Relaxed structures: P21/m TiS3(001) on Ia-3 In2O3(100)

6 cells of TiS3(001) on 1 of In2O3(100), with [100] along [001]; the film is strained by +1.8% and −0.6% in the plane and +0.1% along its normal. The learned potential PET-MAD placed the film on the substrate, for up to three pairs of terminations. DFT then relaxed up to 6 Å on each side of the interface, with the rest of the substrate held and the rest of the film rigid, and the same atoms of each slab alone.

The interface (64 In, 96 O, 108 S and 36 Ti atoms), relaxed in r2SCAN+rVV10:
304
Lattice="10.1503 0 0 0 10.1503 0 0 0 60.48" pbc="T T F"
O 6.409 3.886 6.712
O 8.836 6.259 6.712
In 5.575 2.577 7.92
In 7.619 5.078 7.944
In 9.663 7.572 7.921
In 2.544 0 8.473
O 3.721 1.761 8.615
O 1.368 8.387 8.612
O 6.556 1.081 8.979
O 8.963 3.626 8.955
O 6.267 6.527 8.952
O 8.681 9.07 8.976
O 1.162 1.143 9.459
O 3.92 9.009 9.465
O 6.185 3.774 9.562
O 9.039 6.376 9.559
In 7.704 2.471 10.224
In 7.526 7.684 10.222
In 5.189 0.315 10.326
In 10.041 9.839 10.326
In 2.545 2.448 10.376
In 9.93 4.764 10.408
In 5.3 5.39 10.404
In 2.536 7.704 10.377
O 3.901 3.886 11.24
O 1.177 6.267 11.242
O 9.044 1.218 11.326
O 6.186 8.935 11.326
O 3.561 1.08 11.632
O 1.169 3.529 11.579
O 3.909 6.622 11.58
O 1.516 9.072 11.631
O 6.309 1.545 11.783
O 8.54 3.906 11.759
O 6.691 6.246 11.757
O 8.921 8.608 11.783
In 7.613 0.001 12.542
In 2.538 5.075 12.488
In 4.769 2.532 12.845
In 0.306 7.62 12.846
In 9.796 2.534 12.862
In 5.43 7.617 12.861
In 2.538 0 13.205
In 7.613 5.076 13.235
O 1.201 1.568 13.964
O 6.276 3.507 13.964
O 8.949 6.643 13.964
O 3.874 8.582 13.964
O 8.582 1.111 14.054
O 3.507 3.964 14.054
O 1.568 6.186 14.054
O 6.643 9.04 14.054
O 3.964 1.201 14.421
O 9.04 3.874 14.421
O 6.186 6.276 14.421
O 1.111 8.949 14.421
In 0 0.34 15.39
In 2.538 2.538 15.39
In 7.613 2.538 15.39
In 5.075 4.735 15.39
In 0 5.415 15.39
In 2.538 7.613 15.39
In 7.613 7.613 15.39
In 5.075 9.81 15.39
O 6.186 1.201 16.36
O 1.111 3.874 16.36
O 3.964 6.276 16.36
O 9.04 8.949 16.36
O 1.568 1.111 16.727
O 6.643 3.964 16.727
O 8.582 6.186 16.727
O 3.507 9.04 16.727
O 8.949 1.568 16.817
O 3.874 3.507 16.817
O 1.201 6.643 16.817
O 6.276 8.582 16.817
In 7.613 0 17.588
In 2.538 5.075 17.588
In 0.34 2.538 17.928
In 5.415 2.538 17.928
In 4.735 7.613 17.928
In 9.81 7.613 17.928
In 2.538 0 18.268
In 7.613 5.075 18.268
O 3.874 1.568 19.039
O 8.949 3.507 19.039
O 6.276 6.643 19.039
O 1.201 8.582 19.039
O 6.643 1.111 19.129
O 1.568 3.964 19.129
O 3.507 6.186 19.129
O 8.582 9.04 19.129
O 1.111 1.201 19.496
O 6.186 3.874 19.496
O 9.04 6.276 19.496
O 3.964 8.949 19.496
In 5.075 0.34 20.466
In 2.538 2.538 20.466
In 7.613 2.538 20.466
In 0 4.735 20.466
In 5.075 5.415 20.466
In 2.538 7.613 20.466
In 7.613 7.613 20.466
In 0 9.81 20.466
O 9.04 1.201 21.435
O 3.964 3.874 21.435
O 1.111 6.276 21.435
O 6.186 8.949 21.435
O 3.507 1.111 21.802
O 8.582 3.964 21.802
O 6.643 6.186 21.802
O 1.568 9.04 21.802
O 6.276 1.568 21.892
O 1.201 3.507 21.892
O 3.874 6.643 21.892
O 8.949 8.582 21.892
In 2.542 5.073 22.617
In 7.617 0.001 22.65
In 4.734 2.534 22.999
In 9.844 2.52 23.016
In 0.352 7.631 22.991
In 5.382 7.625 23.008
In 2.549 10.137 23.332
In 7.582 5.055 23.371
O 1.244 1.541 24.077
O 3.492 3.939 24.117
O 1.627 6.248 24.098
O 3.848 8.571 24.121
O 8.639 1.08 24.196
O 8.937 6.639 24.224
O 6.591 9.061 24.187
O 6.25 3.496 24.305
O 4.026 1.184 24.526
O 1.082 8.955 24.532
O 8.947 3.873 24.608
O 6.21 6.265 24.637
In 0.148 5.375 25.354
In 7.606 2.365 25.516
In 4.892 4.788 25.472
In 7.621 7.756 25.488
In 0.077 0.327 25.581
In 2.653 2.423 25.592
In 2.434 7.706 25.626
In 5.037 9.824 25.582
O 1.123 3.778 26.214
O 8.939 9.059 26.443
O 6.331 1.038 26.521
O 3.941 6.337 26.563
O 1.08 6.555 26.791
O 1.538 1.092 26.871
O 3.918 3.598 26.87
O 3.531 9.096 26.856
O 8.884 1.74 27.147
O 6.375 8.372 27.133
In 2.413 5.034 27.541
In 7.675 10.115 27.715
In 0.505 2.553 27.915
In 4.575 7.762 28.001
O 1.437 3.971 28.99
O 2.928 6.661 29.062
S 7.952 9.349 30.216
S 5.014 8.863 30.371
S 3.02 6.033 30.505
S 10.066 2.176 30.639
S 8.037 2.441 30.629
S 8.069 5.803 30.631
S 9.946 8.973 30.613
S 5.061 2.154 30.665
S 3.044 2.404 30.678
S 4.972 5.5 30.734
S 10.099 5.612 30.662
S 3.005 9.2 30.735
Ti 8.99 0.596 32.112
Ti 9.095 3.991 32.149
Ti 4.051 0.627 32.214
Ti 9.074 7.261 32.243
Ti 4.088 7.428 32.189
Ti 4.063 3.784 32.316
S 1.492 0.591 33.015
S 6.558 0.58 33.003
S 1.524 3.988 32.996
S 6.575 3.973 33.034
S 1.486 7.38 33.018
S 6.585 7.371 33.002
S 9.116 2.275 33.902
S 4.013 5.661 33.918
S 9.073 9.06 33.903
S 4.05 2.222 34.037
S 9.119 5.634 33.966
S 4.065 9.061 33.956
Ti 1.504 2.283 34.805
Ti 6.58 2.283 34.805
Ti 1.504 5.666 34.805
Ti 6.58 5.666 34.805
Ti 1.504 9.05 34.805
Ti 6.58 9.05 34.805
S 0.48 0.599 36.303
S 2.518 0.582 36.32
S 5.555 0.599 36.303
S 7.594 0.582 36.32
S 0.48 3.983 36.303
S 2.518 3.966 36.32
S 5.555 3.983 36.303
S 7.594 3.966 36.32
S 2.518 7.349 36.32
S 7.594 7.349 36.32
S 0.48 7.366 36.303
S 5.555 7.366 36.303
S 1.144 2.28 39.403
S 4.182 2.285 39.374
S 6.219 2.28 39.403
S 9.257 2.285 39.374
S 1.144 5.664 39.403
S 4.182 5.669 39.374
S 6.219 5.664 39.403
S 9.257 5.669 39.374
S 1.144 9.047 39.403
S 6.219 9.047 39.403
S 4.182 9.052 39.374
S 9.257 9.052 39.374
Ti 0.116 0.591 40.896
Ti 5.192 0.591 40.896
Ti 0.116 3.974 40.896
Ti 5.192 3.974 40.896
Ti 0.116 7.358 40.896
Ti 5.192 7.358 40.896
S 2.659 0.591 41.777
S 7.734 0.591 41.777
S 2.659 3.975 41.777
S 7.734 3.975 41.777
S 2.659 7.358 41.777
S 7.734 7.358 41.777
S 0.12 2.283 42.669
S 5.195 2.283 42.669
S 0.12 5.666 42.669
S 5.195 5.666 42.669
S 0.12 9.049 42.669
S 5.195 9.049 42.669
Ti 2.661 2.283 43.55
Ti 7.736 2.283 43.55
Ti 2.661 5.666 43.55
Ti 7.736 5.666 43.55
Ti 2.661 9.05 43.55
Ti 7.736 9.05 43.55
S 1.637 0.599 45.049
S 6.712 0.599 45.049
S 1.637 3.983 45.049
S 6.712 3.983 45.049
S 1.637 7.366 45.049
S 6.712 7.366 45.049
S 3.675 0.582 45.066
S 8.75 0.582 45.066
S 3.675 3.966 45.066
S 8.75 3.966 45.066
S 3.675 7.349 45.066
S 8.75 7.349 45.066
S 0.263 2.285 48.12
S 2.3 2.28 48.149
S 5.338 2.285 48.12
S 7.375 2.28 48.149
S 0.263 5.669 48.12
S 2.3 5.664 48.149
S 5.338 5.669 48.12
S 7.375 5.664 48.149
S 2.3 9.047 48.149
S 7.375 9.047 48.149
S 0.263 9.052 48.12
S 5.338 9.052 48.12
Ti 1.273 0.591 49.642
Ti 6.348 0.591 49.642
Ti 1.273 3.974 49.642
Ti 6.348 3.974 49.642
Ti 1.273 7.358 49.642
Ti 6.348 7.358 49.642
S 3.814 0.591 50.515
S 8.89 0.591 50.515
S 3.814 3.975 50.515
S 8.89 3.975 50.515
S 3.814 7.358 50.515
S 8.89 7.358 50.515
S 1.276 2.283 51.402
S 6.351 2.283 51.402
S 1.276 5.666 51.402
S 6.351 5.666 51.402
S 1.276 9.05 51.402
S 6.351 9.05 51.402
Ti 3.819 2.283 52.278
Ti 8.895 2.283 52.278
Ti 3.819 5.666 52.278
Ti 8.895 5.666 52.278
Ti 3.819 9.049 52.278
Ti 8.895 9.049 52.278
S 2.798 0.598 53.779
S 4.834 0.582 53.781
S 7.873 0.598 53.779
S 9.909 0.582 53.781
S 2.798 3.982 53.779
S 4.834 3.965 53.781
S 7.873 3.982 53.779
S 9.909 3.965 53.781
S 4.834 7.349 53.781
S 9.909 7.349 53.781
S 2.798 7.365 53.779
S 7.873 7.365 53.779

The strained slab of P21/m TiS3(001) alone (108 S and 36 Ti atoms), relaxed in r2SCAN+rVV10:
144
Lattice="10.1503 0 0 0 10.1503 0 0 0 38.4" pbc="T T F"
S 3.028 2.293 7.636
S 5.066 2.289 7.634
S 8.104 2.292 7.636
S 10.141 2.289 7.634
S 3.029 5.676 7.636
S 5.066 5.672 7.635
S 8.104 5.676 7.636
S 10.141 5.672 7.635
S 3.028 9.06 7.637
S 5.066 9.056 7.634
S 8.103 9.059 7.637
S 10.141 9.056 7.634
Ti 4.048 0.599 9.139
Ti 9.123 0.599 9.139
Ti 4.048 3.982 9.139
Ti 9.123 3.983 9.139
Ti 4.048 7.366 9.139
Ti 9.123 7.366 9.139
S 1.511 0.599 10.014
S 6.586 0.599 10.014
S 1.511 3.983 10.014
S 6.586 3.983 10.014
S 1.511 7.366 10.014
S 6.586 7.366 10.014
S 4.048 2.291 10.911
S 9.123 2.291 10.911
S 4.047 5.674 10.911
S 9.123 5.674 10.911
S 4.048 9.058 10.911
S 9.123 9.058 10.911
Ti 1.511 2.291 11.785
Ti 6.586 2.291 11.785
Ti 1.511 5.675 11.785
Ti 6.586 5.675 11.785
Ti 1.511 9.058 11.785
Ti 6.586 9.058 11.785
S 0.487 0.608 13.283
S 2.525 0.591 13.3
S 5.562 0.608 13.283
S 7.601 0.591 13.3
S 0.487 3.991 13.283
S 2.525 3.974 13.3
S 5.562 3.991 13.283
S 7.601 3.974 13.3
S 0.487 7.374 13.283
S 2.525 7.357 13.3
S 5.562 7.374 13.283
S 7.601 7.357 13.3
S 1.151 2.288 16.383
S 4.189 2.294 16.355
S 6.226 2.288 16.383
S 9.264 2.294 16.355
S 1.151 5.672 16.383
S 4.189 5.677 16.355
S 6.226 5.672 16.383
S 9.264 5.677 16.355
S 1.151 9.055 16.383
S 4.189 9.06 16.355
S 6.226 9.055 16.383
S 9.264 9.06 16.355
Ti 0.123 0.599 17.876
Ti 5.199 0.599 17.876
Ti 0.123 3.983 17.876
Ti 5.199 3.983 17.876
Ti 0.123 7.366 17.876
Ti 5.199 7.366 17.876
S 2.666 0.599 18.757
S 7.741 0.599 18.757
S 2.666 3.983 18.757
S 7.741 3.983 18.757
S 2.666 7.366 18.757
S 7.741 7.366 18.757
S 0.127 2.291 19.649
S 5.202 2.291 19.649
S 0.127 5.674 19.649
S 5.202 5.674 19.649
S 0.127 9.058 19.649
S 5.202 9.058 19.649
Ti 2.668 2.291 20.531
Ti 7.743 2.291 20.531
Ti 2.668 5.675 20.531
Ti 7.743 5.675 20.531
Ti 2.668 9.058 20.531
Ti 7.743 9.058 20.531
S 1.644 0.608 22.029
S 3.682 0.591 22.046
S 6.719 0.608 22.029
S 8.757 0.591 22.046
S 1.644 3.991 22.029
S 3.682 3.974 22.046
S 6.719 3.991 22.029
S 8.757 3.974 22.046
S 1.644 7.374 22.029
S 3.682 7.357 22.046
S 6.719 7.374 22.029
S 8.757 7.357 22.046
S 0.27 2.294 25.101
S 2.307 2.288 25.129
S 5.345 2.294 25.101
S 7.382 2.288 25.129
S 0.27 5.677 25.101
S 2.307 5.672 25.129
S 5.345 5.677 25.101
S 7.382 5.672 25.129
S 0.27 9.06 25.101
S 2.307 9.055 25.129
S 5.345 9.06 25.101
S 7.382 9.055 25.129
Ti 1.28 0.599 26.622
Ti 6.355 0.599 26.622
Ti 1.28 3.983 26.622
Ti 6.355 3.983 26.622
Ti 1.28 7.366 26.622
Ti 6.355 7.366 26.622
S 3.821 0.599 27.495
S 8.897 0.599 27.495
S 3.821 3.983 27.495
S 8.897 3.983 27.495
S 3.821 7.366 27.495
S 8.897 7.366 27.495
S 1.283 2.291 28.382
S 6.358 2.291 28.382
S 1.283 5.675 28.382
S 6.358 5.675 28.382
S 1.283 9.058 28.382
S 6.358 9.058 28.382
Ti 3.826 2.291 29.258
Ti 8.901 2.291 29.258
Ti 3.826 5.674 29.258
Ti 8.901 5.674 29.258
Ti 3.826 9.058 29.258
Ti 8.901 9.058 29.258
S 2.805 0.607 30.759
S 4.841 0.59 30.761
S 7.88 0.607 30.759
S 9.916 0.59 30.761
S 2.805 3.99 30.759
S 4.841 3.973 30.761
S 7.88 3.99 30.759
S 9.916 3.973 30.761
S 2.805 7.373 30.759
S 4.841 7.357 30.761
S 7.88 7.373 30.759
S 9.916 7.357 30.761

The interface (64 In, 96 O, 108 S and 36 Ti atoms), relaxed in r2SCAN+rVV10:
304
Lattice="10.1503 0 0 0 10.1503 0 0 0 60.48" pbc="T T F"
O 9.063 6.175 6.945
In 9.81 7.582 8.153
In 8.007 5.124 8.362
In 4.911 7.549 8.471
O 1.586 8.314 8.597
In 2.464 0.05 8.685
O 6.762 7.004 8.705
O 3.758 1.6 9.05
O 6.848 0.972 9.244
O 9.254 3.575 9.16
O 8.887 9.05 9.241
O 3.711 6.112 9.251
O 6.502 4.15 9.434
O 4.014 9.008 9.551
O 1.096 1.173 9.695
O 9.12 6.37 9.824
In 7.719 2.528 10.271
In 5.231 0.528 10.385
In 2.558 7.486 10.498
In 7.685 7.775 10.548
In 2.567 2.405 10.616
In 5.186 5.231 10.584
In 10.044 4.728 10.696
In 10.078 9.917 10.669
O 3.969 3.799 11.487
O 1.167 6.225 11.507
O 6.163 8.992 11.466
O 9.011 1.278 11.559
O 6.661 6.248 11.804
O 1.588 8.976 11.751
O 3.58 1.018 11.866
O 6.303 1.668 11.927
O 1.238 3.496 11.859
O 8.538 3.937 11.93
O 3.912 6.586 11.952
O 8.939 8.676 12.084
In 7.537 0.091 12.729
In 2.576 5.068 12.738
In 5.429 7.638 13.035
In 4.767 2.494 13.086
In 9.784 2.545 13.085
In 0.34 7.61 13.067
In 7.593 5.089 13.402
In 2.547 10.12 13.392
O 1.201 1.568 14.165
O 6.276 3.507 14.165
O 8.949 6.643 14.165
O 3.874 8.582 14.165
O 8.582 1.111 14.255
O 3.507 3.964 14.255
O 1.568 6.186 14.255
O 6.643 9.04 14.255
O 3.964 1.201 14.622
O 9.04 3.874 14.622
O 6.186 6.276 14.622
O 1.111 8.949 14.622
In 0 0.34 15.592
In 2.538 2.538 15.592
In 7.613 2.538 15.592
In 5.075 4.735 15.592
In 0 5.415 15.592
In 2.538 7.613 15.592
In 7.613 7.613 15.592
In 5.075 9.81 15.592
O 6.186 1.201 16.561
O 1.111 3.874 16.561
O 3.964 6.276 16.561
O 9.04 8.949 16.561
O 1.568 1.111 16.928
O 6.643 3.964 16.928
O 8.582 6.186 16.928
O 3.507 9.04 16.928
O 8.949 1.568 17.019
O 3.874 3.507 17.019
O 1.201 6.643 17.019
O 6.276 8.582 17.019
In 7.613 0 17.789
In 2.538 5.075 17.789
In 0.34 2.538 18.129
In 5.415 2.538 18.129
In 4.735 7.613 18.129
In 9.81 7.613 18.129
In 2.538 0 18.47
In 7.613 5.075 18.47
O 3.874 1.568 19.24
O 8.949 3.507 19.24
O 6.276 6.643 19.24
O 1.201 8.582 19.24
O 6.643 1.111 19.33
O 1.568 3.964 19.33
O 3.507 6.186 19.33
O 8.582 9.04 19.33
O 1.111 1.201 19.697
O 6.186 3.874 19.697
O 9.04 6.276 19.697
O 3.964 8.949 19.697
In 5.075 0.34 20.667
In 2.538 2.538 20.667
In 7.613 2.538 20.667
In 0 4.735 20.667
In 5.075 5.415 20.667
In 2.538 7.613 20.667
In 7.613 7.613 20.667
In 0 9.81 20.667
O 9.04 1.201 21.637
O 3.964 3.874 21.637
O 1.111 6.276 21.637
O 6.186 8.949 21.637
O 3.507 1.111 22.004
O 8.582 3.964 22.004
O 6.643 6.186 22.004
O 1.568 9.04 22.004
O 6.276 1.568 22.094
O 1.201 3.507 22.094
O 3.874 6.643 22.094
O 8.949 8.582 22.094
In 7.602 0.029 22.869
In 2.561 5.063 22.873
In 4.713 2.514 23.211
In 9.819 2.542 23.215
In 0.36 7.613 23.181
In 5.382 7.662 23.188
In 7.609 5.105 23.531
In 2.582 10.091 23.543
O 6.252 3.562 24.242
O 1.211 1.509 24.258
O 1.599 6.217 24.337
O 3.831 8.518 24.3
O 8.931 6.684 24.442
O 6.564 9.146 24.378
O 8.564 1.175 24.47
O 3.486 3.902 24.458
O 6.221 6.347 24.732
O 1.079 8.905 24.704
O 4.009 1.163 24.761
O 9.01 3.926 24.796
In 5.031 4.873 25.645
In 0.11 5.447 25.596
In 0.033 0.247 25.668
In 7.502 2.602 25.704
In 7.562 7.784 25.656
In 2.559 2.345 25.772
In 2.463 7.712 25.935
In 4.906 9.663 25.907
O 1.116 3.83 26.525
O 3.816 6.173 26.667
O 8.958 9.056 26.654
O 6.043 1.179 26.811
O 6.494 4.063 26.964
O 3.231 9.283 26.985
O 1.297 1.147 27.077
O 1.018 6.578 27.108
O 6.297 8.501 27.155
O 3.599 3.31 27.439
O 8.501 1.83 27.468
In 2.413 5.105 27.702
In 7.531 10.073 27.74
In 0.17 2.588 27.931
In 5.423 2.714 28.066
O 0.612 4.453 29.044
S 3.237 0.043 30.316
S 6.71 0.053 30.278
S 3.256 5.163 30.327
S 6.396 2.096 30.38
S 0.051 4.991 30.409
S 6.656 5.127 30.382
S 9.891 6.993 30.353
S 3.192 7.211 30.44
S 6.522 7.159 30.417
S 10.007 10.079 30.433
S 9.912 1.969 30.464
S 3.097 2.072 30.454
Ti 1.524 0.974 31.937
Ti 1.57 6.145 31.932
Ti 4.891 6.132 31.918
Ti 4.767 1.012 31.95
Ti 8.319 0.992 31.997
Ti 8.123 6.124 32.017
S 1.512 3.552 32.802
S 4.873 3.578 32.79
S 8.258 3.564 32.778
S 1.503 8.632 32.79
S 8.264 8.63 32.786
S 4.883 8.656 32.782
S 3.178 1.02 33.729
S 6.557 1.021 33.664
S 9.969 1.006 33.719
S 3.21 6.103 33.704
S 6.531 6.117 33.74
S 9.95 6.08 33.666
Ti 3.189 3.564 34.574
Ti 6.572 3.564 34.574
Ti 9.956 3.564 34.574
Ti 3.189 8.639 34.574
Ti 6.572 8.639 34.574
Ti 9.956 8.639 34.574
S 1.505 2.54 36.072
S 4.889 2.54 36.072
S 8.272 2.54 36.072
S 1.488 4.578 36.089
S 4.872 4.578 36.089
S 8.255 4.578 36.089
S 1.505 7.615 36.072
S 4.889 7.615 36.072
S 8.272 7.615 36.072
S 1.488 9.653 36.089
S 4.872 9.653 36.089
S 8.255 9.653 36.089
S 3.191 1.166 39.144
S 6.575 1.166 39.144
S 9.958 1.166 39.144
S 3.191 6.241 39.144
S 6.575 6.241 39.144
S 9.958 6.241 39.144
S 3.186 3.203 39.172
S 6.569 3.203 39.172
S 9.953 3.203 39.172
S 3.186 8.278 39.172
S 6.569 8.278 39.172
S 9.953 8.278 39.172
Ti 1.497 2.176 40.665
Ti 4.88 2.176 40.665
Ti 8.264 2.176 40.665
Ti 1.497 7.251 40.665
Ti 4.88 7.251 40.665
Ti 8.264 7.251 40.665
S 1.497 4.718 41.546
S 4.88 4.718 41.546
S 8.264 4.718 41.546
S 1.497 9.793 41.546
S 4.88 9.793 41.546
S 8.264 9.793 41.546
S 3.188 2.179 42.439
S 6.572 2.179 42.439
S 9.955 2.179 42.439
S 3.188 7.254 42.439
S 6.572 7.254 42.439
S 9.955 7.254 42.439
Ti 3.189 4.721 43.32
Ti 6.572 4.721 43.32
Ti 9.956 4.721 43.32
Ti 3.189 9.796 43.32
Ti 6.572 9.796 43.32
Ti 9.956 9.796 43.32
S 1.488 0.66 44.835
S 4.872 0.66 44.835
S 8.255 0.66 44.835
S 1.505 3.696 44.818
S 4.889 3.696 44.818
S 8.272 3.696 44.818
S 1.488 5.735 44.835
S 4.872 5.735 44.835
S 8.255 5.735 44.835
S 1.505 8.772 44.818
S 4.889 8.772 44.818
S 8.272 8.772 44.818
S 3.191 2.323 47.89
S 6.575 2.323 47.89
S 9.958 2.323 47.89
S 3.186 4.36 47.918
S 6.569 4.36 47.918
S 9.953 4.36 47.918
S 3.191 7.398 47.89
S 6.575 7.398 47.89
S 9.958 7.398 47.89
S 3.186 9.435 47.918
S 6.569 9.435 47.918
S 9.953 9.435 47.918
Ti 1.497 3.333 49.411
Ti 4.88 3.333 49.411
Ti 8.264 3.333 49.411
Ti 1.497 8.408 49.411
Ti 4.88 8.408 49.411
Ti 8.264 8.408 49.411
S 1.497 0.799 50.284
S 4.88 0.799 50.284
S 8.264 0.799 50.284
S 1.497 5.874 50.284
S 4.88 5.874 50.284
S 8.264 5.874 50.284
S 3.189 3.336 51.172
S 6.572 3.336 51.172
S 9.956 3.336 51.172
S 3.189 8.411 51.172
S 6.572 8.411 51.172
S 9.956 8.411 51.172
Ti 3.189 0.804 52.047
Ti 6.572 0.804 52.047
Ti 9.955 0.804 52.047
Ti 3.189 5.879 52.047
Ti 6.572 5.879 52.047
Ti 9.955 5.879 52.047
S 1.488 1.818 53.55
S 4.871 1.818 53.55
S 8.255 1.818 53.55
S 1.504 4.858 53.548
S 4.888 4.858 53.548
S 8.271 4.858 53.548
S 1.488 6.893 53.55
S 4.871 6.893 53.55
S 8.255 6.893 53.55
S 1.504 9.933 53.548
S 4.888 9.933 53.548
S 8.271 9.933 53.548
